Relaxed structures from a DFT study of a regular O atom near the interface of amorphous Al2O3 on ZnO(11-20)

They can include metastable forms and reference structures, such as a clean host or a free molecule. Learned potentials proposed many of the starting structures, and made any amorphous part.

A reaction's end (Al50HO139Zn64, charge +1), relaxed in HSE06:
254
Lattice="11.2082 0 0 0 10.4233 0 0 0 24.4161" pbc="T T T"
O 9.504 1.857 0.492
Zn 7.508 2.564 0.519
O 3.996 7.195 0.492
Zn 9.538 10.262 0.544
O 7.553 10.078 0.594
O 7.622 4.487 0.746
Zn 3.967 5.188 0.653
O 3.816 2.111 0.831
Zn 1.888 2.638 0.78
O 2.01 4.673 0.829
O 9.481 7.347 0.783
Zn 2.085 8.019 0.84
Zn 7.636 7.98 0.813
O 2.028 9.904 0.819
Zn 3.79 0.108 0.924
Zn 9.28 5.337 0.991
Zn 10.327 2.58 2.236
Zn 6.715 0.087 2.345
O 6.685 2.041 2.298
O 4.794 4.656 2.325
Zn 6.696 5.182 2.277
O 6.721 7.192 2.328
Zn 4.863 7.808 2.278
O 4.869 9.792 2.346
O 10.376 9.839 2.282
Zn 1.037 0.038 2.358
O 1.01 2.028 2.371
Zn 4.851 2.688 2.436
O 10.416 4.568 2.383
O 1.133 7.215 2.407
Zn 10.492 7.877 2.405
Zn 1.042 5.254 2.51
O 9.481 1.979 3.904
Zn 7.622 2.63 3.93
O 7.612 4.603 3.946
O 3.916 7.216 3.899
O 7.627 9.78 3.913
Zn 9.486 0 3.951
O 3.876 1.97 3.961
Zn 2.002 2.593 3.994
O 2.035 4.573 4.022
Zn 3.885 5.239 3.979
Zn 9.481 5.192 4.026
O 9.516 7.178 3.961
Zn 2.048 7.848 4.032
Zn 7.639 7.797 3.976
O 2.01 9.82 3.973
Zn 3.889 10.408 3.973
O 6.702 1.952 5.54
O 1.086 1.956 5.604
Zn 4.834 2.583 5.584
Zn 10.425 2.568 5.552
O 10.439 4.548 5.601
O 4.823 4.565 5.566
Zn 6.691 5.192 5.573
O 1.106 7.167 5.615
O 6.706 7.171 5.584
Zn 4.841 7.797 5.565
Zn 10.441 7.792 5.599
O 4.838 9.772 5.558
O 10.422 9.772 5.559
Zn 1.081 10.402 5.609
Zn 6.709 10.393 5.561
Zn 1.092 5.186 5.651
O 3.908 1.936 7.184
O 9.521 1.919 7.178
Zn 7.653 2.549 7.167
Zn 2.038 2.559 7.229
O 2.036 4.538 7.237
O 7.642 4.529 7.155
Zn 9.51 5.147 7.24
Zn 3.898 5.169 7.206
O 3.912 7.148 7.175
O 9.514 7.131 7.2
Zn 2.042 7.772 7.248
Zn 7.647 7.766 7.218
O 7.647 9.741 7.157
O 2.031 9.75 7.198
Zn 3.899 10.38 7.181
Zn 9.512 10.361 7.224
O 6.741 1.898 8.786
Zn 4.88 2.546 8.788
Zn 10.464 2.508 8.808
O 4.838 4.527 8.811
O 10.45 4.488 8.835
Zn 6.706 5.145 8.768
O 6.723 7.123 8.847
Zn 10.463 7.739 8.816
Zn 4.855 7.76 8.801
O 4.853 9.733 8.766
O 10.447 9.716 8.837
Zn 6.727 10.34 8.799
Zn 1.097 10.364 8.828
O 1.137 1.922 8.859
Zn 1.104 5.124 8.877
O 1.124 7.11 8.866
O 7.655 4.476 10.327
O 9.573 1.817 10.43
O 3.976 1.924 10.401
Zn 7.715 2.497 10.38
Zn 3.905 5.126 10.437
O 3.948 7.106 10.419
O 9.549 7.057 10.413
O 2.037 9.699 10.398
O 7.685 9.666 10.364
Zn 3.889 10.363 10.364
Zn 2.107 2.53 10.478
O 2.035 4.521 10.493
Zn 9.527 5.064 10.488
Zn 2.081 7.735 10.465
Zn 7.684 7.701 10.465
Zn 9.559 10.245 10.541
O 4.911 9.718 11.914
O 6.783 1.822 12.041
Zn 10.616 2.357 12.003
Zn 6.787 5.071 12.003
O 1.29 1.775 12.129
Zn 4.877 2.483 12.075
O 10.513 4.333 12.067
O 4.883 4.505 12.085
Zn 10.454 7.599 12.073
Zn 4.865 7.728 12.059
Zn 1.187 10.223 12.139
Zn 6.799 10.215 12.06
Zn 1.142 5.082 12.217
O 1.21 7.145 12.232
O 6.723 7.056 12.23
O 10.509 9.583 12.195
O 7.998 4.115 13.119
O 9.211 6.497 13.193
O 8.058 9.25 13.184
O 2.649 9.399 13.212
O 9.292 1.515 13.407
O 3.712 1.589 13.373
Al 7.751 2.436 13.425
O 2.451 4.157 13.386
O 3.743 6.771 13.394
Al 4.139 10.307 13.49
Al 9.646 4.81 13.624
Al 3.985 5.015 13.589
Al 7.847 7.549 13.569
Al 2.28 7.744 13.575
Al 2.16 2.383 13.72
Al 9.584 9.931 13.882
O 0.563 2.858 14.348
O 0.195 5.534 14.333
O 5.517 9.963 14.443
O 11.086 0.253 14.594
Al 10.384 1.934 14.825
O 6.776 1.984 14.813
O 4.895 4.185 14.835
O 9.936 8.333 14.816
O 9.506 3.689 15.045
Al 11.132 7.057 15.134
O 1.35 8.107 15.083
Al 6.781 0.244 15.347
Al 1.271 4.335 15.27
O 7.518 7.325 15.322
O 8.543 10.371 15.507
O 2.401 0.362 15.747
O 2.733 5.548 15.66
Al 0.975 9.847 15.691
O 2.487 2.987 15.789
Al 6.121 3.207 15.93
Al 3.759 4.149 16.231
O 6.823 4.851 16.232
O 4.966 7.694 16.309
Al 8.972 7.822 16.253
Al 6.309 6.534 16.407
O 10.123 1.825 16.589
O 10.282 6.66 16.626
Al 9.967 3.582 16.735
O 0.346 4.38 16.847
Al 3.13 1.522 16.86
O 4.621 2.697 16.943
Al 3.423 6.741 16.938
O 6.319 0.036 17.029
Al 9.445 0.197 17.06
O 11.075 9.749 17.193
O 7.227 2.733 17.34
O 4.489 5.363 17.456
Al 4.999 9.125 17.581
O 1.713 6.807 17.689
O 8.695 8.787 17.677
O 3.936 0.088 17.846
Al 7.39 4.564 17.878
Al 0.171 5.912 17.945
O 7.181 6.565 17.997
O 9.152 4.399 18.083
Al 6.998 1.224 18.166
O 3.836 7.913 18.36
O 2.138 1.625 18.47
O 8.655 0.738 18.598
Al 7.568 8.077 18.848
Al 11.099 9.076 18.84
O 2.724 4.176 18.913
Al 4.455 4.485 18.998
Al 1.29 3.07 19.139
O 10.712 7.357 19.1
Al 2.323 7.662 19.096
O 6.116 9.075 19.11
Al 2.826 0.149 19.176
O 6.213 4.175 19.195
O 1.622 9.262 19.292
O 10.833 2.399 19.377
O 0.321 4.768 19.383
Al 9.917 3.957 19.67
O 6.251 1.44 19.85
Al 9.639 1.279 20.056
O 10.389 9.979 20.197
O 8.588 2.792 20.298
Al 6.889 3.062 20.392
Al 5.707 10.229 20.396
O 2.157 6.658 20.452
O 8.156 7.783 20.491
Al 9.806 6.999 20.577
O 3.919 10.318 20.628
Al 2.33 4.837 20.685
O 9.31 5.308 20.686
O 4.178 4.74 20.759
O 1.712 3.108 20.931
O 6.783 4.243 21.764
O 11.022 7.513 21.783
O 6.629 9.671 21.802
Al 10.88 10.041 21.94
O 1.404 0.19 22.003
O 10.05 1.212 21.96
Al 8.371 4.973 22.144
Al 5.232 5.069 22.086
O 5.505 6.811 22.142
Al 1.653 7.17 22.091
Al 7.128 7.801 22.086
Al 1.707 1.978 22.22
Al 3.181 10.136 22.305
O 1.956 5.368 22.417
O 3.014 8.307 22.462
O 3.371 1.59 22.684
O 8.467 6.685 22.745
O 9.292 3.733 22.915
Al 10.167 2.313 23.324
H 10.103 4.609 23.387
Al 4.62 7.942 23.377
O 10.178 9.261 23.383
O 4.65 4.178 23.505
Al 10.294 7.418 23.533
O 0.723 2.574 23.564
O 4.55 9.83 23.57
Al 6.381 10.181 23.576
O 6.185 1.597 23.655
Al 4.602 2.404 23.67
O 6.443 8.27 23.756
Al 1.142 5.381 23.921
O 10.61 5.411 23.873
O 1 7.191 23.896
